Relaxed structures: F-43m CdS(110) on Pm-3m Na3OCl(100)

5 cells of CdS(110) on 6 of Na3OCl(100), with [1-11] along [012]; the film is strained by +1.5% and −4.3% in the plane and +1.0% along its normal. The learned potential PET-MAD placed the film on the substrate, for up to three pairs of terminations. DFT then relaxed up to 6 Å on each side of the interface, with the rest of the substrate held and the rest of the film rigid, and the same atoms of each slab alone.

The interface (55 Cd, 30 Cl, 90 Na, 30 O and 55 S atoms), relaxed in r2SCAN+rVV10:
260
Lattice="4.4327 8.8654 0 -8.8654 8.8654 0 0 0 57.6" pbc="T T F"
Na -2.216 2.217 7.224
Na -6.649 6.65 7.224
Na -2.216 6.65 7.224
Na 2.217 6.65 7.224
Na -6.649 11.082 7.224
Na -2.216 11.082 7.224
Cl -0.008 4.435 7.33
Cl -4.441 8.867 7.33
Cl -0.008 8.867 7.33
Cl 4.425 8.867 7.33
Cl -4.441 13.3 7.33
Cl -0.008 13.3 7.33
O -2.217 2.218 9.401
Na -0.001 2.222 9.415
Na -2.228 4.434 9.421
Na 2.204 4.435 9.421
O -6.65 6.651 9.401
Na -4.434 6.655 9.415
O -2.217 6.651 9.401
Na -0.001 6.655 9.415
O 2.216 6.651 9.401
Na -6.661 8.867 9.421
Na -2.229 8.867 9.421
Na 2.204 8.867 9.421
O -6.65 11.084 9.401
Na -4.434 11.087 9.415
O -2.217 11.084 9.401
Na -0.001 11.087 9.415
Na -2.228 13.3 9.421
Na -4.434 15.52 9.415
Cl -0.004 0.008 11.626
Cl -4.436 4.44 11.626
Cl -0.004 4.44 11.626
Na -2.222 6.643 11.62
Na 2.211 6.643 11.62
Cl -4.436 8.873 11.626
Cl -0.004 8.873 11.626
Na -6.655 11.075 11.62
Na -2.222 11.075 11.62
Na 2.211 11.075 11.62
Cl -4.436 13.306 11.626
Na -2.222 15.508 11.62
O -2.216 2.216 13.834
Na 0 2.216 13.834
Na -2.216 4.433 13.834
Na 2.216 4.433 13.834
O -6.649 6.649 13.834
Na -4.433 6.649 13.834
O -2.216 6.649 13.834
Na 0 6.649 13.834
O 2.216 6.649 13.834
Na -6.649 8.865 13.834
Na -2.216 8.865 13.834
Na 2.216 8.865 13.834
O -6.649 11.082 13.834
Na -4.433 11.082 13.834
O -2.216 11.082 13.834
Na 0 11.082 13.834
Na -2.216 13.298 13.834
Na -4.433 15.514 13.834
Cl 0 0 16.05
Na -2.216 2.216 16.05
Cl -4.433 4.433 16.05
Cl 0 4.433 16.05
Na -6.649 6.649 16.05
Na -2.216 6.649 16.05
Na 2.216 6.649 16.05
Cl -4.433 8.865 16.05
Cl 0 8.865 16.05
Na -6.649 11.082 16.05
Na -2.216 11.082 16.05
Cl -4.433 13.298 16.05
O -2.216 2.216 18.266
Na 0 2.216 18.266
Na -2.216 4.433 18.266
Na 2.216 4.433 18.266
O -6.649 6.649 18.266
Na -4.433 6.649 18.266
O -2.216 6.649 18.266
Na 0 6.649 18.266
O 2.216 6.649 18.266
Na -6.649 8.865 18.266
Na -2.216 8.865 18.266
Na 2.216 8.865 18.266
O -6.649 11.082 18.266
Na -4.433 11.082 18.266
O -2.216 11.082 18.266
Na 0 11.082 18.266
Na -2.216 13.298 18.266
Na -4.433 15.514 18.266
Cl 0 0 20.483
Na -2.216 2.216 20.483
Cl -4.433 4.433 20.483
Cl 0 4.433 20.483
Na -6.649 6.649 20.483
Na -2.216 6.649 20.483
Na 2.216 6.649 20.483
Cl -4.433 8.865 20.483
Cl 0 8.865 20.483
Na -6.649 11.082 20.483
Na -2.216 11.082 20.483
Cl -4.433 13.298 20.483
O -2.216 2.216 22.699
Na 0 2.216 22.699
Na -2.216 4.433 22.699
Na 2.216 4.433 22.699
O -6.649 6.649 22.699
Na -4.433 6.649 22.699
O -2.216 6.649 22.699
Na 0 6.649 22.699
O 2.216 6.649 22.699
Na -6.649 8.865 22.699
Na -2.216 8.865 22.699
Na 2.216 8.865 22.699
O -6.649 11.082 22.699
Na -4.433 11.082 22.699
O -2.216 11.082 22.699
Na 0 11.082 22.699
Na -2.216 13.298 22.699
Na -4.433 15.514 22.699
Cl -4.654 13.518 24.708
Cl -4.361 17.575 24.718
Na -2.061 2.229 24.924
Cl -0.071 4.573 24.897
Na 2.074 6.808 24.889
Cl -0.152 8.973 24.885
Na -1.816 11.228 24.931
Na -2.482 15.536 24.898
Cl -4.195 4.274 24.98
Na -2.173 6.448 24.973
Cl -4.526 8.402 25.043
Na -4.846 11.013 25.76
Na 0.837 2.203 26.039
Na -2.345 8.847 26.817
Na -4.643 6.273 26.898
O -2.845 11.094 26.862
O -1.137 1.917 26.969
O 1.911 7.043 27.047
Na -3.389 13.235 26.989
Na 2.149 4.833 27.138
Na 1.736 9.2 27.05
O -2.487 15.288 27.114
Na -1.896 4.117 27.327
O -2.384 6.438 27.323
Na -6.54 8.744 27.319
Na -4.78 16.067 27.28
O -6.251 11.068 27.516
Na -0.112 6.619 27.694
Na -1.226 11.494 28.308
Na -4.2 10.378 28.506
Cd -0.621 1.857 29.014
S 0.266 4.272 29.261
Cd -2.42 14.87 29.269
Cd -2.825 6.784 29.384
S 1.27 11.264 29.352
S -4.821 14.167 29.356
S -5.184 7.822 29.505
Cd -6.378 11.997 29.461
S -1.849 9.16 29.582
Cd 0.545 9.101 30.206
S 0.096 0.409 31.09
S -1.711 12.97 31.184
Cd -5.249 15.714 31.256
Cd -6.283 8.776 31.547
Cd -2.702 10.646 31.471
S -5.21 11.049 31.484
Cd 0.723 12.399 31.538
Cd -0.057 5.118 31.565
S -2.493 5.713 31.595
S 1.177 7.346 31.719
Cd -0.479 1.504 33.371
S -2.095 9.318 33.524
S 1.491 11.037 33.52
Cd -2.269 13.981 33.45
S -4.705 14.63 33.51
S 0.575 3.812 33.592
Cd -3.21 7.059 33.575
S -5.689 7.441 33.569
Cd 0.357 8.805 33.627
Cd -5.795 12.376 33.558
S 0.119 0.394 35.614
Cd -0.07 5.205 35.615
S -2.541 5.713 35.614
Cd 3.477 6.978 35.615
S 1.006 7.486 35.614
Cd -6.275 8.751 35.615
Cd -2.729 10.524 35.615
S -5.2 11.032 35.614
Cd 0.817 12.297 35.615
S -1.654 12.805 35.614
Cd -0.513 1.659 37.708
S 0.562 3.94 37.708
Cd -3.172 6.978 37.708
S -5.644 7.486 37.708
Cd 0.374 8.751 37.708
S -2.097 9.259 37.708
S 1.449 11.032 37.708
Cd -5.832 12.297 37.708
Cd -2.286 14.07 37.708
S -4.757 14.578 37.708
S 0.119 0.394 39.802
Cd -0.07 5.205 39.802
S -2.541 5.713 39.802
Cd 3.477 6.978 39.802
S 1.006 7.486 39.802
Cd -6.275 8.751 39.802
Cd -2.729 10.524 39.802
S -5.2 11.032 39.802
Cd 0.817 12.297 39.802
S -1.654 12.805 39.802
Cd -0.513 1.659 41.896
S 0.562 3.94 41.896
Cd -3.172 6.978 41.896
S -5.644 7.486 41.896
Cd 0.374 8.751 41.896
S -2.097 9.259 41.896
S 1.449 11.032 41.896
Cd -5.832 12.297 41.896
Cd -2.286 14.07 41.896
S -4.757 14.578 41.896
S 0.119 0.394 43.989
Cd -0.07 5.205 43.99
S -2.541 5.713 43.989
Cd 3.477 6.978 43.99
S 1.006 7.486 43.989
Cd -6.275 8.751 43.99
Cd -2.729 10.524 43.99
S -5.2 11.032 43.989
Cd 0.817 12.297 43.99
S -1.654 12.805 43.989
Cd -0.535 1.705 46.019
Cd -3.195 7.024 46.019
Cd 0.351 8.797 46.019
Cd -5.854 12.343 46.019
Cd -2.308 14.116 46.019
S 0.541 3.984 46.12
S -5.665 7.53 46.12
S -2.118 9.304 46.12
S 1.428 11.077 46.12
S -4.778 14.623 46.12
S 0.115 0.406 48.093
S -2.545 5.726 48.093
S 1.001 7.499 48.093
S -5.204 11.045 48.093
S -1.658 12.818 48.093
Cd -0.078 5.224 48.292
Cd 3.468 6.997 48.292
Cd -6.284 8.77 48.292
Cd -2.737 10.543 48.292
Cd 0.809 12.316 48.292
Cd -0.71 2.054 49.725
Cd -3.369 7.373 49.725
Cd 0.177 9.146 49.725
Cd -6.029 12.692 49.725
Cd -2.483 14.466 49.725
S 0.505 4.058 50.42
S -5.7 7.604 50.42
S -2.154 9.377 50.42
S 1.392 11.15 50.42
S -4.814 14.697 50.42

The strained slab of F-43m CdS(110) alone (55 Cd and 55 S atoms), relaxed in r2SCAN+rVV10:
110
Lattice="4.4327 8.8654 0 -8.8654 8.8654 0 0 0 34.56" pbc="T T F"
S 0.519 4.031 6.662
S -5.687 7.577 6.662
S -2.141 9.351 6.662
S 1.405 11.124 6.662
S -4.801 14.67 6.662
Cd -0.696 2.027 7.357
Cd -3.356 7.346 7.356
Cd 0.19 9.119 7.357
Cd -6.016 12.665 7.356
Cd -2.469 14.438 7.357
Cd -0.065 5.197 8.79
Cd 3.482 6.97 8.79
Cd -6.27 8.743 8.79
Cd -2.724 10.516 8.79
Cd 0.822 12.289 8.79
S 0.128 0.379 8.989
S -2.532 5.698 8.989
S 1.014 7.471 8.989
S -5.191 11.018 8.989
S -1.645 12.791 8.989
S 0.555 3.958 10.964
S -5.651 7.504 10.964
S -2.105 9.277 10.964
S 1.441 11.05 10.964
S -4.765 14.596 10.964
Cd -0.522 1.678 11.062
Cd -3.182 6.998 11.062
Cd 0.365 8.771 11.062
Cd -5.841 12.317 11.062
Cd -2.295 14.09 11.062
S 0.132 0.367 13.092
Cd -0.056 5.178 13.093
S -2.527 5.686 13.092
S 1.019 7.46 13.092
Cd -6.262 8.725 13.093
Cd -2.716 10.498 13.093
S -5.187 11.006 13.092
Cd 0.83 12.271 13.093
S -1.641 12.779 13.092
Cd -5.376 15.817 13.093
Cd -0.5 1.632 15.186
S 0.576 3.913 15.186
Cd -3.159 6.952 15.186
S -5.63 7.46 15.186
Cd 0.387 8.725 15.186
S -2.084 9.233 15.186
S 1.462 11.006 15.186
Cd -5.819 12.271 15.186
Cd -2.273 14.044 15.186
S -4.744 14.552 15.186
S 0.132 0.367 17.28
Cd -0.056 5.178 17.28
S -2.527 5.686 17.28
S 1.019 7.46 17.28
Cd -6.262 8.725 17.28
Cd -2.716 10.498 17.28
S -5.187 11.006 17.28
Cd 0.83 12.271 17.28
S -1.641 12.779 17.28
Cd -5.376 15.817 17.28
Cd -0.5 1.632 19.374
S 0.576 3.913 19.374
Cd -3.159 6.952 19.374
S -5.63 7.46 19.374
Cd 0.387 8.725 19.374
S -2.084 9.233 19.374
S 1.462 11.006 19.374
Cd -5.819 12.271 19.374
Cd -2.273 14.044 19.374
S -4.744 14.552 19.374
S 0.132 0.367 21.467
Cd -0.056 5.178 21.468
S -2.527 5.686 21.467
S 1.019 7.46 21.467
Cd -6.262 8.725 21.468
Cd -2.716 10.498 21.468
S -5.187 11.006 21.467
Cd 0.83 12.271 21.468
S -1.641 12.779 21.467
Cd -5.376 15.817 21.468
Cd -0.522 1.679 23.497
Cd -3.182 6.998 23.497
Cd 0.365 8.771 23.497
Cd -5.841 12.317 23.497
Cd -2.295 14.09 23.497
S 0.555 3.958 23.598
S -5.651 7.504 23.598
S -2.105 9.277 23.598
S 1.441 11.051 23.598
S -4.765 14.597 23.598
S 0.128 0.38 25.571
S -2.532 5.699 25.571
S 1.015 7.472 25.571
S -5.191 11.018 25.571
S -1.645 12.792 25.571
Cd -0.064 5.198 25.77
Cd 3.482 6.971 25.77
Cd -6.27 8.744 25.77
Cd -2.724 10.517 25.77
Cd 0.822 12.29 25.77
Cd -0.696 2.028 27.203
Cd -3.356 7.347 27.203
Cd 0.19 9.12 27.203
Cd -6.015 12.666 27.203
Cd -2.469 14.439 27.203
S 0.519 4.032 27.898
S -5.687 7.578 27.898
S -2.141 9.351 27.898
S 1.405 11.124 27.898
S -4.801 14.67 27.898

The interface (55 Cd, 30 Cl, 90 Na, 30 O and 55 S atoms), relaxed in r2SCAN+rVV10:
260
Lattice="4.4327 8.8654 0 -8.8654 8.8654 0 0 0 57.6" pbc="T T F"
Na 0.001 2.216 6.899
Na -2.214 4.433 6.896
Na -4.432 6.649 6.899
O -2.22 6.649 6.934
Na 0.001 6.649 6.899
O 2.213 6.649 6.934
Na -6.647 8.866 6.896
Na -2.214 8.866 6.896
Na 2.219 8.866 6.896
O -6.653 11.081 6.934
Na -4.432 11.082 6.899
O -2.22 11.081 6.934
Na 0 11.082 6.899
O 2.213 11.081 6.934
Na -6.647 13.298 6.896
Na -2.214 13.298 6.896
Na -4.432 15.514 6.899
O -2.22 15.514 6.934
Cl -0.008 4.439 9.097
Na -2.221 6.644 9.146
Na 2.211 6.644 9.146
Cl -4.441 8.871 9.097
Cl -0.008 8.871 9.097
Cl 4.425 8.871 9.097
Na -6.654 11.077 9.146
Na -2.221 11.077 9.146
Na 2.211 11.077 9.146
Cl -4.441 13.304 9.097
Cl -0.008 13.304 9.097
Na -2.221 15.509 9.146
O -2.216 2.216 11.365
Na 0 2.216 11.365
Na -2.216 4.433 11.365
Na 2.216 4.433 11.365
O -6.649 6.649 11.365
Na -4.433 6.649 11.365
O -2.216 6.649 11.365
Na 0 6.649 11.365
O 2.216 6.649 11.365
Na -6.649 8.865 11.365
Na -2.216 8.865 11.365
Na 2.216 8.865 11.365
O -6.649 11.082 11.365
Na -4.433 11.082 11.365
O -2.216 11.082 11.365
Na 0 11.082 11.365
Na -2.216 13.298 11.365
Na -4.433 15.514 11.365
Cl 0 0 13.581
Na -2.216 2.216 13.581
Cl -4.433 4.433 13.581
Cl 0 4.433 13.581
Na -6.649 6.649 13.581
Na -2.216 6.649 13.581
Na 2.216 6.649 13.581
Cl -4.433 8.865 13.581
Cl 0 8.865 13.581
Na -6.649 11.082 13.581
Na -2.216 11.082 13.581
Cl -4.433 13.298 13.581
O -2.216 2.216 15.797
Na 0 2.216 15.797
Na -2.216 4.433 15.797
Na 2.216 4.433 15.797
O -6.649 6.649 15.797
Na -4.433 6.649 15.797
O -2.216 6.649 15.797
Na 0 6.649 15.797
O 2.216 6.649 15.797
Na -6.649 8.865 15.797
Na -2.216 8.865 15.797
Na 2.216 8.865 15.797
O -6.649 11.082 15.797
Na -4.433 11.082 15.797
O -2.216 11.082 15.797
Na 0 11.082 15.797
Na -2.216 13.298 15.797
Na -4.433 15.514 15.797
Cl 0 0 18.014
Na -2.216 2.216 18.014
Cl -4.433 4.433 18.014
Cl 0 4.433 18.014
Na -6.649 6.649 18.014
Na -2.216 6.649 18.014
Na 2.216 6.649 18.014
Cl -4.433 8.865 18.014
Cl 0 8.865 18.014
Na -6.649 11.082 18.014
Na -2.216 11.082 18.014
Cl -4.433 13.298 18.014
O -2.216 2.216 20.23
Na 0 2.216 20.23
Na -2.216 4.433 20.23
Na 2.216 4.433 20.23
O -6.649 6.649 20.23
Na -4.433 6.649 20.23
O -2.216 6.649 20.23
Na 0 6.649 20.23
O 2.216 6.649 20.23
Na -6.649 8.865 20.23
Na -2.216 8.865 20.23
Na 2.216 8.865 20.23
O -6.649 11.082 20.23
Na -4.433 11.082 20.23
O -2.216 11.082 20.23
Na 0 11.082 20.23
Na -2.216 13.298 20.23
Na -4.433 15.514 20.23
Cl -0.023 4.441 22.419
Na 2.18 6.699 22.397
Cl -8.85 8.856 22.447
Cl 0.008 8.874 22.38
Na -2.217 11.188 22.41
Cl -4.404 13.308 22.414
Cl -0.019 13.288 22.413
Na -2.118 2.323 22.483
Na -2.323 6.482 22.471
Na -6.574 6.703 22.488
Cl -4.467 8.867 22.46
Na -6.721 10.964 22.466
Na -2.181 8.878 24.401
Na -6.64 13.307 24.44
Na 0.032 11.033 24.508
Na -4.452 15.509 24.532
Na -0.029 6.632 24.58
O 2.199 6.635 24.565
Na 2.218 8.852 24.573
Na -4.421 11.086 24.618
O -2.182 11.105 24.599
Na -2.259 13.312 24.646
O -2.195 2.231 24.745
O -2.288 6.653 24.707
O -6.685 11.109 24.702
Na -0.007 2.279 24.85
O -6.652 6.669 24.771
Na -4.467 6.862 24.831
Na -6.693 8.901 24.878
Na -2.215 4.445 24.984
Cl -0.026 8.853 26.327
Cl -4.451 13.33 26.506
Na 2.2 6.501 26.755
Cl -4.418 9.195 26.761
Na -2.077 10.823 26.771
Cl -0.01 4.763 26.881
Na -2.016 7.011 26.882
Cl 4.221 8.568 26.87
Na -6.386 11.434 26.871
Na 2.081 10.724 26.971
Na -2.673 15.438 26.971
Cl 0.087 12.677 27.307
S -3.298 6.975 29.484
S -0.866 1.881 29.586
S 0.159 8.782 29.631
S -6.189 12.392 29.565
S -2.526 14.243 29.571
Cd -4.514 4.802 29.666
Cd -3.8 12.219 30.062
Cd -0.978 6.691 30.223
Cd 2.54 8.61 30.191
Cd -7.401 10.346 30.209
Cd -3.987 8.202 31.541
Cd 2.194 4.689 31.74
Cd -0.481 10.033 31.692
S -2.972 10.528 31.701
S 0.513 12.347 31.743
Cd -3.05 15.31 31.747
Cd -1.476 2.951 31.761
S 3.32 6.947 31.831
S -6.456 8.748 31.811
S -0.259 5.147 31.971
S -0.748 1.653 33.837
S -3.443 7.035 33.786
S 0.14 8.785 33.837
Cd -3.567 11.74 33.847
Cd -4.465 4.723 33.871
Cd 2.602 8.237 33.894
Cd -7.136 10.026 33.899
S -6.033 12.291 33.853
S -2.517 14.043 33.868
Cd -0.985 6.538 33.955
Cd -1.365 2.908 35.949
Cd 2.181 4.681 35.949
S -0.29 5.189 35.949
S 3.256 6.962 35.949
Cd -4.025 8.227 35.949
S -6.496 8.735 35.949
Cd -0.479 10.001 35.949
S -2.95 10.508 35.949
S 0.596 12.282 35.949
Cd -3.139 15.32 35.949
S -0.734 1.643 38.043
Cd -4.468 4.681 38.043
Cd -0.922 6.454 38.043
S -3.393 6.962 38.043
Cd 2.624 8.227 38.043
S 0.153 8.735 38.043
Cd -7.128 10.001 38.043
Cd -3.582 11.774 38.043
S -6.053 12.282 38.043
S -2.507 14.055 38.043
Cd -1.365 2.908 40.137
Cd 2.181 4.681 40.137
S -0.29 5.189 40.136
S 3.256 6.962 40.136
Cd -4.025 8.227 40.137
S -6.496 8.735 40.136
Cd -0.479 10.001 40.137
S -2.95 10.508 40.136
S 0.596 12.282 40.136
Cd -3.139 15.32 40.137
S -0.734 1.643 42.23
Cd -4.468 4.681 42.231
Cd -0.922 6.454 42.231
S -3.393 6.962 42.23
Cd 2.624 8.227 42.231
S 0.153 8.735 42.23
Cd -7.128 10.001 42.231
Cd -3.582 11.774 42.231
S -6.053 12.282 42.23
S -2.507 14.055 42.23
Cd -1.365 2.908 44.324
Cd 2.181 4.681 44.324
S -0.29 5.189 44.324
S 3.256 6.962 44.324
Cd -4.025 8.227 44.324
S -6.496 8.735 44.324
Cd -0.479 10.001 44.324
S -2.95 10.508 44.324
S 0.596 12.282 44.324
Cd -3.139 15.32 44.324
Cd -4.491 4.727 46.353
Cd -0.945 6.501 46.353
Cd 2.602 8.274 46.353
Cd -7.15 10.047 46.353
Cd -3.604 11.82 46.353
S -0.755 1.688 46.454
S -3.414 7.007 46.454
S 0.132 8.78 46.454
S -6.074 12.326 46.454
S -2.528 14.099 46.454
S -0.294 5.202 48.428
S 3.252 6.975 48.428
S -6.5 8.748 48.428
S -2.954 10.521 48.428
S 0.592 12.294 48.428
Cd -1.374 2.928 48.627
Cd 2.173 4.701 48.627
Cd -4.033 8.247 48.627
Cd -0.487 10.02 48.627
Cd -3.147 15.339 48.627
Cd -4.665 5.077 50.06
Cd -1.119 6.85 50.06
Cd 2.427 8.623 50.06
Cd -7.325 10.396 50.06
Cd -3.779 12.169 50.06
S -0.79 1.762 50.755
S -3.45 7.081 50.755
S 0.096 8.854 50.755
S -6.11 12.4 50.755
S -2.563 14.173 50.755
